Relaxed structures from a DFT study of these cases:
- a Si vacancy with added 2 H near the interface of SiO2 on the polar faces of 4H-SiC
- a Si vacancy near the interface of SiO2 on the polar faces of 4H-SiC

They can include metastable forms and reference structures, such as a clean host or a free molecule. Learned potentials proposed many of the starting structures, and made any amorphous part.

A periodic cell (C91H10O63Si119, charge -2), relaxed in r2SCAN:
283
Lattice="11.0972 0 0 -0.4268 11.089 0 -0.8096 0.6209 25.9901" pbc="T T T"
C 4.063 4.629 0.496
C 4.934 1.628 0.637
C 3.173 7.619 0.619
C 7.963 1.035 0.725
C 1.888 2.375 0.747
C 0.975 5.294 0.719
C 6.16 6.856 0.69
C 8.277 9.021 0.69
C 2.32 10.553 0.747
C 10.852 0.105 0.751
C 10.017 3.045 0.772
C 7.036 3.883 0.765
C 9.185 6.06 0.804
C 0.185 8.282 0.79
C 5.306 9.809 0.77
Si 3.627 2.891 1.232
Si 2.756 5.846 1.172
Si 6.6 2.168 1.344
Si 5.742 5.122 1.292
Si 7.857 7.314 1.349
Si 4.88 8.079 1.331
Si 1.897 8.811 1.341
Si 7.035 10.314 1.27
Si 1.462 0.655 1.375
Si 0.609 3.572 1.38
Si 8.74 4.31 1.387
Si -0.223 6.578 1.43
Si 9.986 9.492 1.372
Si 4.037 11.035 1.359
Si 9.634 1.359 1.49
C 3.623 2.891 3.149
C 2.754 5.836 3.114
C 1.47 0.662 3.246
C 6.598 2.143 3.223
C 0.621 3.602 3.25
C 5.732 5.103 3.183
C 7.88 7.312 3.222
C 4.882 8.064 3.204
C 1.908 8.799 3.22
C 10.003 9.514 3.244
C 7.037 10.305 3.18
C 4.037 11.028 3.229
C 9.605 1.381 3.317
C 8.74 4.348 3.251
C -0.218 6.564 3.276
Si 5.312 3.377 3.841
Si 2.344 4.117 3.821
Si 4.452 6.334 3.825
Si 6.594 8.563 3.838
Si 6.173 0.421 3.863
Si 3.187 1.171 3.856
Si 0.213 1.889 3.92
Si 8.301 2.625 3.891
Si 10.449 4.838 3.892
Si 7.442 5.586 3.853
Si 1.5 7.065 3.853
Si 9.587 7.798 3.886
Si 3.611 9.298 3.868
Si 0.622 10.02 3.879
Si 8.73 10.744 3.897
C 6.173 0.408 5.744
C 3.186 1.165 5.746
C 5.316 3.368 5.73
C 2.346 4.116 5.719
C 7.447 5.588 5.733
C 4.459 6.335 5.715
C 1.499 7.067 5.736
C 6.595 8.557 5.724
C 3.613 9.295 5.748
C 0.203 1.892 5.785
C 8.299 2.624 5.763
C 10.447 4.845 5.762
C 9.594 7.802 5.757
C 0.624 10.025 5.76
C 8.729 10.749 5.766
Si 1.485 0.662 6.408
Si 9.581 1.387 6.393
Si 6.587 2.125 6.386
Si 3.615 2.883 6.39
Si 0.645 3.623 6.386
Si 8.731 4.355 6.378
Si 5.732 5.099 6.357
Si 2.769 5.836 6.388
Si -0.207 6.575 6.38
Si 7.873 7.323 6.361
Si 4.889 8.06 6.394
Si 1.914 8.795 6.398
Si 10.016 9.527 6.405
Si 7.02 10.268 6.404
Si 4.038 11.015 6.4
C 8.735 4.354 8.246
C 5.733 5.095 8.221
C -0.202 6.581 8.247
C 7.878 7.327 8.218
C 1.48 0.669 8.286
C 9.578 1.388 8.256
C 6.583 2.114 8.26
C 3.617 2.879 8.279
C 0.647 3.627 8.255
C 2.767 5.831 8.259
C 4.894 8.055 8.266
C 1.912 8.8 8.262
C 10.016 9.532 8.279
C 7.022 10.27 8.272
C 4.032 11.013 8.271
Si 6.992 3.848 8.841
Si 9.171 6.116 8.834
Si 7.873 0.899 8.933
Si 1.913 2.398 8.927
Si 10.043 3.103 8.856
Si 4.035 4.61 8.915
Si 1.069 5.348 8.925
Si 6.175 6.82 8.867
Si 0.215 8.305 8.919
Si 8.294 9.044 8.907
Si 2.34 10.514 8.921
Si -0.661 11.264 8.913
Si 4.88 1.633 8.955
Si 3.187 7.561 8.972
Si 5.312 9.781 8.986
C 10.05 3.099 10.713
C 6.987 3.837 10.69
C 9.171 6.123 10.68
C 6.244 6.752 10.729
C 7.904 0.93 10.838
C 1.903 2.41 10.83
C 4.032 4.62 10.818
C 1.042 5.319 10.828
C 3.057 7.528 10.762
C 0.173 8.316 10.804
C 8.287 9.054 10.798
C 5.344 9.919 10.778
C 2.325 10.527 10.802
C -0.667 11.281 10.801
C 4.861 1.671 10.877
H 5.47 7.471 11.024
Si 8.73 4.359 11.103
Si 1.482 0.669 11.406
Si 9.589 1.433 11.449
Si 6.602 2.15 11.44
Si 5.766 5.087 11.382
Si 2.772 5.899 11.428
Si -0.244 6.568 11.391
Si 7.883 7.311 11.389
Si 1.938 8.77 11.402
Si 9.999 9.547 11.394
Si 6.968 10.27 11.428
Si 3.599 2.918 11.489
Si 0.599 3.623 11.453
Si 4.052 10.96 11.455
H 4.902 8.238 12.553
C 8.734 4.35 12.83
C 1.474 0.684 13.273
C 5.807 5.094 13.279
C -0.283 6.542 13.304
C 7.895 7.288 13.307
C 1.883 8.804 13.309
C 10.01 9.57 13.27
C 9.586 1.464 13.436
C 6.617 2.181 13.384
C 0.562 3.631 13.418
C 2.781 5.867 13.362
C 7.021 10.287 13.351
C 4.014 10.988 13.414
C 3.577 2.931 13.462
C 4.918 8.087 13.649
Si 7.63 5.452 13.801
Si 9.601 7.825 13.85
Si 8.351 2.885 13.878
Si 10.195 4.804 13.851
Si 4.537 6.306 13.945
Si 1.428 7.081 13.895
Si 0.618 10.046 13.88
Si 8.726 10.791 13.929
Si 6.162 0.429 13.958
Si 3.166 1.155 13.953
Si 0.224 1.882 13.994
Si 5.342 3.415 13.953
Si 2.249 4.208 14.03
Si 6.674 8.551 14.031
Si 3.533 9.248 14.097
C 8.716 4.413 15.152
H 1.265 7.135 15.347
O 9.582 7.968 15.493
O 0.657 10.221 15.539
O 6.056 0.452 15.59
O 2.955 1.045 15.599
O 5.503 3.591 15.603
O 4.753 6.117 15.588
O 8.769 10.552 15.579
O 0.423 1.667 15.671
O 2.005 4.474 15.669
O 7.045 8.586 15.666
O 3.243 9.02 15.732
Si 8.547 9.04 16.145
Si 1.533 0.55 16.212
H 8.697 4.454 16.238
Si 5.172 4.872 16.527
Si 6.211 0.774 17.138
H 10.389 1.726 17.065
Si 2.405 5.121 17.098
O 2.449 6.737 17.138
Si 3.049 8.25 17.143
O 7.438 1.81 17.329
O 3.876 4.535 17.447
O 6.269 5.244 17.662
O 8.819 8.993 17.723
O 4.881 1.488 17.758
O 4.527 8.195 17.803
O 1.238 11.492 17.823
O 10.018 1.552 17.945
O 6.066 10.441 17.885
O 2.058 9.061 18.146
O 1.494 4.572 18.331
Si 8.608 2.168 18.378
O 8.727 3.788 18.537
Si 5.575 9.086 18.626
O 8.955 6.503 18.711
Si 8.405 8.017 18.933
O 6.792 8.095 19.022
Si 1.471 10.331 18.951
Si 4.549 2.226 19.161
O 2.981 2.591 19.314
Si 5.872 5.044 19.253
O 5.468 3.497 19.472
Si 8.694 5.098 19.488
Si 1.873 3.705 19.654
H 4.832 5.959 19.718
O 0.054 10.06 19.677
O 8.169 1.462 19.775
O 4.862 9.555 19.991
O 7.218 5.252 20.137
O 0.513 3.01 20.205
O 2.504 10.678 20.181
O 4.973 1.164 20.299
O 9.04 8.605 20.29
O 9.789 4.892 20.657
Si 4.06 10.766 20.672
Si 10.082 9.711 20.831
O 2.425 4.659 20.88
Si 8.662 1.184 21.279
Si -0.529 3.623 21.298
O 9.244 11.002 21.335
O 9.509 2.496 21.733
O 1.048 6.711 21.751
O -0.238 9.037 22.086
O 7.34 0.949 22.206
Si 1.648 5.26 22.175
O 4.516 10.67 22.227
O 0.403 4.235 22.5
Si 0.19 7.645 22.76
Si 5.619 11.528 23.067
O 9.963 6.798 23.198
O 2.533 5.523 23.504
O 5.221 1.577 23.831
O 1.141 7.917 24.046
O 8.841 4.454 24.086
O 4.089 3.697 24.209
O 9.773 2.027 24.309
O 5.08 5.985 24.3
O 3.935 8.174 24.26
O 6.673 8.246 24.267
O 2.387 10.109 24.325
O 8.709 10.373 24.322
O 6.165 10.652 24.295
O 0.002 11.231 24.323
O 2.623 1.573 24.355
Si 9.592 5.873 24.467
Si 3.676 5.176 24.608
Si 4.07 2.204 24.751
Si 5.321 7.507 24.819
Si 2.443 8.556 24.768
Si 7.316 9.668 24.833
Si 1.5 11.312 24.902
Si 9.636 11.621 24.884
Si 8.805 3.117 25.041
O 7.452 2.136 25.312
O -0.09 5.666 25.274
O 8.542 6.754 25.342
H 0.996 3.009 25.642
H 6.26 4.491 25.661
H -0.643 8.856 25.685
H 4.464 10.441 25.668

A periodic cell (C91H10O63Si119), relaxed in HSE06:
283
Lattice="11.0972 0 0 -0.4268 11.089 0 -0.8096 0.6209 25.9901" pbc="T T T"
C 4.058 4.633 0.507
C 3.167 7.623 0.633
C 7.963 1.045 0.735
C 4.932 1.633 0.653
C 0.968 5.298 0.726
C 6.154 6.861 0.706
C 8.272 9.029 0.706
C 10.849 0.112 0.772
C 1.885 2.38 0.764
C 10.013 3.05 0.796
C 7.031 3.889 0.782
C 9.183 6.066 0.809
C 0.181 8.288 0.808
C 5.304 9.816 0.785
C 2.316 10.559 0.765
Si 3.626 2.897 1.236
Si 2.75 5.85 1.174
Si 5.735 5.128 1.296
Si 4.875 8.085 1.334
Si 1.894 8.818 1.348
Si 7.033 10.325 1.275
Si 1.458 0.661 1.385
Si 6.596 2.174 1.354
Si 0.605 3.578 1.39
Si 8.736 4.317 1.395
Si -0.227 6.582 1.439
Si 7.853 7.32 1.351
Si 9.98 9.498 1.38
Si 4.033 11.042 1.365
Si 9.632 1.364 1.503
C 2.75 5.84 3.124
C 6.594 2.149 3.237
C 3.62 2.896 3.16
C 5.727 5.109 3.194
C 7.876 7.317 3.233
C 4.877 8.07 3.216
C 1.904 8.804 3.233
C 7.034 10.311 3.191
C 4.034 11.034 3.242
C 1.467 0.667 3.261
C 9.601 1.386 3.335
C 0.618 3.607 3.265
C 8.736 4.354 3.265
C -0.222 6.569 3.289
C 9.999 9.52 3.258
Si 5.309 3.383 3.839
Si 2.341 4.122 3.818
Si 4.448 6.339 3.82
Si 1.497 7.07 3.848
Si 6.591 8.569 3.832
Si 6.171 0.427 3.859
Si 3.183 1.178 3.853
Si 0.21 1.894 3.921
Si 8.298 2.631 3.891
Si 10.445 4.842 3.892
Si 7.438 5.592 3.851
Si 9.583 7.802 3.885
Si 3.607 9.304 3.862
Si 0.617 10.025 3.876
Si 8.726 10.748 3.897
C 6.17 0.413 5.749
C 5.312 3.373 5.736
C 2.344 4.12 5.725
C 7.444 5.592 5.739
C 4.455 6.34 5.722
C 1.495 7.071 5.74
C 6.591 8.562 5.73
C 3.182 1.172 5.752
C 0.2 1.896 5.793
C 8.296 2.629 5.77
C 10.444 4.848 5.769
C 9.589 7.806 5.763
C 3.609 9.301 5.754
C 0.619 10.031 5.767
C 8.726 10.753 5.774
Si 5.731 5.102 6.347
Si 7.871 7.325 6.35
Si 1.481 0.667 6.399
Si 9.578 1.393 6.383
Si 6.585 2.132 6.374
Si 3.613 2.889 6.381
Si 0.641 3.627 6.377
Si 8.728 4.359 6.37
Si 2.763 5.837 6.369
Si -0.213 6.577 6.367
Si 4.886 8.063 6.366
Si 1.905 8.8 6.376
Si 10.011 9.53 6.395
Si 7.019 10.275 6.386
Si 4.033 11.026 6.379
C 8.733 4.356 8.248
C 5.73 5.099 8.222
C -0.206 6.583 8.243
C 7.874 7.33 8.218
C 1.478 0.671 8.288
C 9.576 1.39 8.255
C 6.581 2.119 8.257
C 3.614 2.884 8.28
C 0.646 3.628 8.254
C 2.762 5.833 8.258
C 4.894 8.057 8.275
C 1.903 8.805 8.258
C 10.012 9.535 8.279
C 7.02 10.277 8.27
C 4.028 11.023 8.268
Si 10.042 3.105 8.846
Si 6.993 3.851 8.831
Si 9.169 6.115 8.821
Si 7.875 0.911 8.914
Si 4.881 1.648 8.936
Si 1.91 2.402 8.92
Si 4.038 4.608 8.906
Si 1.058 5.346 8.905
Si 6.185 6.811 8.857
Si 3.177 7.564 8.881
Si 0.202 8.304 8.898
Si 8.295 9.043 8.896
Si 5.309 9.792 8.896
Si 2.331 10.523 8.908
Si -0.664 11.267 8.904
C 10.053 3.095 10.706
C 6.988 3.835 10.682
C 9.173 6.122 10.671
C 6.239 6.757 10.725
C 2.984 7.518 10.728
C 5.346 9.989 10.749
C 7.886 0.922 10.828
C 1.906 2.414 10.826
C 4.044 4.61 10.815
C 1.052 5.335 10.816
C 0.184 8.304 10.791
C 8.293 9.043 10.794
C 2.318 10.534 10.801
C -0.67 11.279 10.795
C 4.873 1.659 10.868
H 5.477 7.468 11.05
Si 8.734 4.355 11.088
Si 1.465 0.684 11.406
Si 6.606 2.157 11.448
Si 5.778 5.076 11.387
Si -0.25 6.563 11.393
Si 7.894 7.299 11.393
Si 1.887 8.825 11.435
Si 10.007 9.55 11.393
Si 9.59 1.431 11.453
Si 3.596 2.908 11.498
Si 0.601 3.621 11.455
Si 2.77 5.828 11.46
Si 7.036 10.276 11.459
Si 3.995 11.007 11.5
H 4.911 8.218 12.554
C 8.737 4.345 12.812
C 1.472 0.686 13.264
C 5.815 5.093 13.272
C -0.282 6.537 13.293
C 7.897 7.279 13.298
C 1.884 8.806 13.31
C 10.015 9.565 13.259
C 7.021 10.28 13.349
C 9.583 1.46 13.428
C 6.62 2.182 13.378
C 0.563 3.632 13.407
C 2.79 5.866 13.357
C 4.01 10.988 13.42
C 3.579 2.93 13.459
C 4.917 8.088 13.645
Si 10.193 4.798 13.84
Si 7.638 5.442 13.794
Si 9.602 7.821 13.846
Si 8.355 2.887 13.87
Si 1.424 7.075 13.894
Si 0.612 10.055 13.885
Si 8.735 10.784 13.935
Si 6.166 0.437 13.973
Si 3.154 1.16 13.966
Si 0.223 1.881 13.996
Si 5.348 3.418 13.958
Si 2.245 4.204 14.04
Si 4.552 6.296 13.958
Si 6.687 8.54 14.036
Si 3.529 9.247 14.124
C 8.721 4.409 15.129
H 1.275 7.132 15.343
O 9.585 7.959 15.478
O 0.651 10.227 15.528
O 6.06 0.454 15.589
O 2.943 1.039 15.595
O 5.51 3.605 15.592
O 4.77 6.118 15.582
O 8.771 10.529 15.567
O 0.425 1.667 15.657
O 1.991 4.49 15.656
O 7.054 8.573 15.65
O 3.235 9.005 15.732
Si 8.553 9.022 16.15
Si 1.522 0.548 16.223
H 8.705 4.449 16.214
Si 5.172 4.872 16.538
H 10.391 1.781 17.082
Si 2.393 5.124 17.101
O 2.438 6.739 17.109
Si 6.21 0.769 17.152
Si 3.037 8.248 17.163
O 7.448 1.786 17.331
O 3.862 4.534 17.419
O 4.883 1.495 17.747
O 6.257 5.242 17.668
O 8.817 8.964 17.716
O 4.51 8.201 17.811
O 1.228 11.477 17.821
O 10.016 1.564 17.945
O 6.043 10.427 17.873
O 2.031 9.057 18.136
O 1.491 4.575 18.326
Si 8.606 2.168 18.39
O 8.709 3.789 18.519
Si 5.566 9.082 18.641
O 8.943 6.492 18.719
Si 8.398 8.004 18.943
O 6.786 8.095 19.013
Si 1.457 10.322 18.964
Si 4.538 2.223 19.157
O 2.974 2.597 19.293
Si 5.866 5.037 19.266
O 5.455 3.493 19.462
Si 8.687 5.085 19.492
Si 1.871 3.708 19.655
H 4.825 5.953 19.722
O 0.044 10.059 19.685
O 8.178 1.464 19.783
O 4.861 9.553 20.002
O 7.213 5.238 20.14
O 0.516 3.009 20.197
O 2.503 10.662 20.175
O 4.956 1.155 20.282
O 9.034 8.603 20.286
O 9.78 4.864 20.653
Si 4.053 10.763 20.677
Si 10.074 9.702 20.841
O 2.424 4.663 20.871
Si 8.664 1.177 21.289
Si -0.523 3.608 21.298
O 9.229 10.985 21.341
O 9.528 2.475 21.742
O 1.052 6.704 21.763
O -0.246 9.02 22.086
O 7.336 0.954 22.207
Si 1.651 5.253 22.174
O 4.514 10.684 22.228
O 0.41 4.226 22.491
Si 0.193 7.637 22.768
Si 5.62 11.534 23.068
O 9.972 6.79 23.221
O 2.535 5.503 23.506
O 5.221 1.573 23.846
O 8.832 4.459 24.121
O 1.145 7.918 24.052
O 4.11 3.701 24.235
O 9.758 2.031 24.333
O 5.075 5.994 24.32
O 3.932 8.184 24.281
O 6.672 8.25 24.296
O 2.378 10.116 24.345
O 6.167 10.656 24.296
O -0.002 11.249 24.347
O 2.624 1.582 24.378
O 8.71 10.377 24.354
Si 9.59 5.875 24.488
Si 3.677 5.176 24.611
Si 4.075 2.206 24.76
Si 5.315 7.516 24.831
Si 2.438 8.563 24.775
Si 7.312 9.676 24.843
Si 1.497 11.322 24.915
Si 9.631 11.628 24.902
Si 8.797 3.12 25.064
O -0.099 5.666 25.306
O 7.448 2.142 25.351
O 8.551 6.76 25.368
H 0.993 3.01 25.661
H 6.253 4.498 25.678
H -0.647 8.864 25.704
H 4.465 10.448 25.683

A periodic cell (C91H10O63Si119, net moment 2 μB), relaxed in HSE06:
283
Lattice="11.0972 0 0 -0.4268 11.089 0 -0.8096 0.6209 25.9901" pbc="T T T"
C 4.055 4.634 0.507
C 3.164 7.624 0.633
C 7.96 1.047 0.736
C 4.93 1.633 0.652
C 0.965 5.299 0.726
C 6.151 6.863 0.707
C 8.269 9.03 0.707
C 10.846 0.113 0.773
C 1.882 2.381 0.764
C 10.01 3.051 0.796
C 7.028 3.89 0.783
C 9.18 6.067 0.809
C 0.178 8.289 0.809
C 5.301 9.817 0.785
C 2.313 10.56 0.765
Si 3.623 2.897 1.236
Si 2.747 5.851 1.174
Si 5.732 5.129 1.296
Si 4.872 8.086 1.335
Si 1.891 8.818 1.348
Si 7.03 10.326 1.275
Si 1.455 0.662 1.385
Si 6.593 2.175 1.355
Si 0.602 3.578 1.39
Si 8.733 4.319 1.395
Si -0.23 6.583 1.439
Si 7.85 7.321 1.352
Si 9.977 9.499 1.38
Si 4.03 11.043 1.365
Si 9.629 1.365 1.503
C 2.747 5.841 3.124
C 6.591 2.15 3.237
C 3.616 2.897 3.16
C 5.723 5.11 3.195
C 7.872 7.318 3.233
C 4.874 8.071 3.216
C 1.901 8.805 3.233
C 7.03 10.312 3.192
C 4.031 11.035 3.242
C 1.464 0.668 3.261
C 9.598 1.387 3.335
C 0.615 3.608 3.265
C 8.732 4.355 3.265
C -0.225 6.57 3.289
C 9.995 9.521 3.258
Si 5.305 3.384 3.839
Si 2.337 4.123 3.818
Si 4.444 6.341 3.821
Si 1.493 7.07 3.848
Si 6.587 8.571 3.832
Si 6.167 0.428 3.86
Si 3.18 1.178 3.853
Si 0.206 1.894 3.921
Si 8.294 2.632 3.891
Si 10.441 4.843 3.892
Si 7.434 5.593 3.852
Si 9.579 7.803 3.884
Si 3.603 9.305 3.864
Si 0.614 10.026 3.877
Si 8.723 10.75 3.897
C 6.166 0.414 5.749
C 5.308 3.374 5.736
C 2.339 4.121 5.725
C 7.439 5.594 5.74
C 4.45 6.342 5.723
C 1.49 7.071 5.74
C 6.587 8.564 5.73
C 3.178 1.173 5.752
C 0.196 1.896 5.793
C 8.292 2.631 5.771
C 10.439 4.848 5.769
C 9.585 7.808 5.763
C 3.604 9.301 5.756
C 0.616 10.031 5.767
C 8.722 10.754 5.774
Si 5.725 5.104 6.347
Si 7.866 7.328 6.349
Si 1.478 0.668 6.399
Si 9.575 1.394 6.384
Si 6.581 2.134 6.375
Si 3.609 2.89 6.381
Si 0.637 3.627 6.377
Si 8.723 4.361 6.371
Si 2.757 5.838 6.37
Si -0.218 6.578 6.367
Si 4.883 8.065 6.369
Si 1.9 8.799 6.377
Si 10.007 9.531 6.395
Si 7.015 10.277 6.386
Si 4.03 11.027 6.379
C 5.721 5.101 8.221
C -0.214 6.583 8.242
C 7.868 7.337 8.217
C 1.476 0.671 8.288
C 9.573 1.391 8.255
C 6.577 2.121 8.258
C 3.61 2.885 8.279
C 0.641 3.627 8.253
C 8.726 4.359 8.25
C 2.752 5.833 8.258
C 4.881 8.061 8.279
C 1.896 8.801 8.259
C 10.007 9.537 8.279
C 7.018 10.279 8.271
C 4.025 11.024 8.268
Si 10.037 3.106 8.847
Si 6.986 3.854 8.832
Si 9.16 6.119 8.823
Si 7.872 0.913 8.915
Si 4.877 1.649 8.936
Si 1.907 2.402 8.919
Si 4.031 4.609 8.906
Si 1.05 5.344 8.904
Si 6.174 6.817 8.855
Si 3.164 7.559 8.885
Si 0.195 8.303 8.896
Si 8.292 9.046 8.897
Si 5.308 9.796 8.897
Si 2.329 10.522 8.907
Si -0.667 11.268 8.904
C 10.052 3.097 10.707
C 6.984 3.828 10.684
C 9.176 6.124 10.673
C 6.332 6.669 10.693
C 5.357 10 10.749
C 7.89 0.923 10.829
C 1.905 2.413 10.825
C 4.035 4.611 10.815
C 1.052 5.338 10.814
C 3.103 7.545 10.76
C 0.19 8.301 10.789
C 8.298 9.047 10.797
C 2.321 10.526 10.799
C -0.668 11.278 10.795
C 4.871 1.661 10.868
Si 8.73 4.357 11.088
H 4.112 7.837 11.064
Si 1.469 0.68 11.405
Si 5.765 5.066 11.399
Si 2.761 5.839 11.447
Si -0.247 6.564 11.395
Si 7.902 7.313 11.411
Si 1.89 8.807 11.419
Si 10.015 9.547 11.392
Si 9.593 1.432 11.453
Si 6.605 2.152 11.451
Si 3.594 2.908 11.498
Si 0.601 3.624 11.452
Si 7.042 10.278 11.464
Si 3.998 11.009 11.498
H 5.009 8.191 12.549
C 8.738 4.346 12.812
C 1.478 0.684 13.262
C 5.817 5.088 13.278
C -0.277 6.535 13.295
C 7.905 7.28 13.31
C 1.891 8.801 13.299
C 10.022 9.563 13.26
C 9.588 1.46 13.428
C 6.622 2.179 13.38
C 0.566 3.632 13.405
C 2.794 5.867 13.351
C 7.029 10.279 13.355
C 4.016 10.986 13.417
C 3.582 2.929 13.459
C 4.94 8.082 13.641
Si 10.196 4.797 13.839
Si 7.642 5.441 13.797
Si 8.359 2.886 13.87
Si 1.431 7.074 13.893
Si 9.612 7.821 13.852
Si 0.622 10.052 13.881
Si 8.744 10.784 13.937
Si 6.171 0.435 13.974
Si 3.159 1.158 13.964
Si 0.229 1.88 13.993
Si 5.349 3.414 13.962
Si 2.248 4.206 14.037
Si 4.556 6.293 13.958
Si 6.699 8.54 14.051
Si 3.54 9.24 14.106
C 8.725 4.407 15.129
H 1.279 7.134 15.342
O 9.599 7.962 15.484
O 0.663 10.223 15.524
O 6.06 0.453 15.591
O 2.948 1.038 15.594
O 5.512 3.601 15.595
O 4.768 6.114 15.582
O 8.785 10.532 15.569
O 0.43 1.664 15.654
O 1.994 4.491 15.654
O 7.069 8.577 15.664
O 3.251 8.989 15.715
Si 1.528 0.546 16.221
H 8.71 4.445 16.214
Si 8.569 9.026 16.157
Si 5.172 4.87 16.539
H 10.393 1.779 17.081
Si 2.394 5.123 17.099
O 2.444 6.737 17.109
Si 6.212 0.771 17.153
Si 3.046 8.246 17.153
O 7.45 1.788 17.329
O 3.862 4.53 17.42
O 4.886 1.497 17.748
O 6.257 5.241 17.668
O 8.832 8.968 17.723
O 4.517 8.202 17.805
O 1.228 11.477 17.819
O 10.019 1.564 17.944
O 6.048 10.43 17.875
O 2.039 9.061 18.121
O 1.491 4.574 18.323
Si 8.608 2.168 18.389
O 8.711 3.79 18.518
Si 5.572 9.083 18.638
O 8.947 6.492 18.718
Si 8.405 8.004 18.944
O 6.793 8.097 19.009
Si 1.462 10.319 18.958
Si 4.539 2.224 19.158
O 2.975 2.596 19.295
Si 5.867 5.037 19.267
O 5.456 3.493 19.465
Si 8.689 5.085 19.492
Si 1.871 3.707 19.654
H 4.826 5.954 19.722
O 0.05 10.05 19.682
O 8.179 1.465 19.781
O 4.866 9.55 20
O 7.215 5.239 20.139
O 0.516 3.009 20.196
O 2.507 10.657 20.169
O 4.957 1.153 20.282
O 9.038 8.599 20.291
O 9.781 4.863 20.653
Si 4.056 10.76 20.675
Si 10.079 9.701 20.839
O 2.423 4.664 20.87
Si 8.666 1.175 21.287
Si -0.522 3.607 21.298
O 9.233 10.986 21.335
O 9.53 2.473 21.742
O 1.05 6.704 21.764
O -0.242 9.021 22.087
O 7.338 0.95 22.205
Si 1.651 5.252 22.173
O 4.515 10.681 22.226
O 0.411 4.224 22.491
Si 0.192 7.637 22.769
Si 5.619 11.533 23.067
O 9.97 6.792 23.221
O 2.535 5.502 23.505
O 5.219 1.572 23.842
O 8.83 4.461 24.121
O 1.144 7.917 24.053
O 4.111 3.701 24.236
O 9.754 2.032 24.334
O 5.073 5.996 24.32
O 3.93 8.186 24.282
O 6.67 8.251 24.296
O 2.375 10.116 24.345
O 6.166 10.658 24.296
O -0.005 11.251 24.347
O 2.623 1.583 24.378
O 8.708 10.378 24.354
Si 9.588 5.876 24.487
Si 3.676 5.177 24.611
Si 4.074 2.206 24.759
Si 5.313 7.517 24.831
Si 2.436 8.564 24.776
Si 7.31 9.677 24.844
Si 1.495 11.323 24.915
Si 9.628 11.63 24.902
Si 8.794 3.122 25.064
O -0.102 5.667 25.306
O 7.444 2.144 25.351
O 8.548 6.761 25.368
H 0.989 3.011 25.661
H 6.249 4.499 25.679
H -0.649 8.865 25.705
H 4.462 10.449 25.683
